CrMg6 (Fm-3m)

CrMg6 was built from WZn6 (Fm-3m; itself a constructed crystal) by replacing Zn by Mg, then replacing W by Cr.

r2SCAN: meta-GGA DFT (VASP), gave the structure
HSE06: hybrid DFT (VASP), relaxed for itself
PBEsol: plane-wave DFT (VASP), relaxed for itself

Computing times, on virtual CPUs of a shared AMD EPYC server
Method | k-points | One run
r2SCAN (VASP) | 7×7×7 | not given
PBEsol (VASP) | 7×7×7 | not given
r2SCAN+SOC (VASP) | 7×7×7 | not given
MS-PBEl (VASP) | 7×7×7 | not given
revTPSS (VASP) | 7×7×7 | not given
HSE06 (VASP) | 6×6×6 | not given
PBEsol+DMFT (w2dynamics) | 10×10×10 | 5.5 min on 8 CPUs
One run is the wall time to compute the 7-atom cell from scratch, at fixed geometry with those k-points, plus any analysis of its bands, orbitals and charges, which differs between methods. HSE06 (VASP) takes its exact exchange from every second k-point along each axis. DMFT's k-points and times are for primitive cells, which can have fewer atoms, and one run covers its bands and all the iterations of its loop.

A machine-learned potential finds that this structure, once disturbed, distorts and gains at least 8 meV per atom. r2SCAN tends to overstate a metal's moments. HSE06 tends to make a metal's bands too wide and its moments too large, so a GGA is often nearer to measurement. The density of states is a broadened average over interpolated bands, and can be 20% or more from the value at the Fermi level itself. Bulk CrMg6 was computed with parallel spins. At its relaxed geometry under PBEsol, the lower of two antiparallel starts ends about 140 meV per magnetic atom lower, so the moment, gap and stability given are not the ground state's.

The crystal is cubic (Fm-3m). Its primitive cell in extended XYZ format, in Å:
7
Lattice="0 4.3336 4.3336 4.3336 0 4.3336 4.3336 4.3336 0" pbc="T T T"
Mg 0 2.167 2.167
Mg 2.167 4.334 2.167
Mg 4.334 2.167 2.167
Mg 2.167 0 2.167
Mg 2.167 2.167 4.334
Mg 2.167 2.167 0
Cr 0 0 0

At 0 K, PBEsol finds it unstable in this magnetic order. In r2SCAN it is unstable against its elements.

Property | r2SCAN | HSE06 | PBEsol
Formation energy (eV/atom) | 0.213 | 0.164 | 0.307
Spin moment per atom (μB) | 0.52 | 0.58 | 0.50
Volume per atom (Å³) | 23.25 | 23.78 | 22.72
Bulk modulus (GPa) | 38 | n/a | 38
Density of states at E_F (states/eV per atom) | 0.39 | 0.32 | 0.54
Shear modulus (GPa) | 15 | n/a | 20

It has no band gap in r2SCAN, and the states at the Fermi level are mainly Cr d and Mg p. It has none in HSE06 either. Dynamical mean-field theory (PBEsol+DMFT in w2dynamics; U = 4.5 eV and J = 0.7 eV on Cr d) describes the paramagnet at 600 K. Such results depend on U and J. The paramagnet is a metal whose carriers scatter strongly off the large moments of Cr, so no mass enhancement is given. It has unscreened d moments of up to 3.8 μB.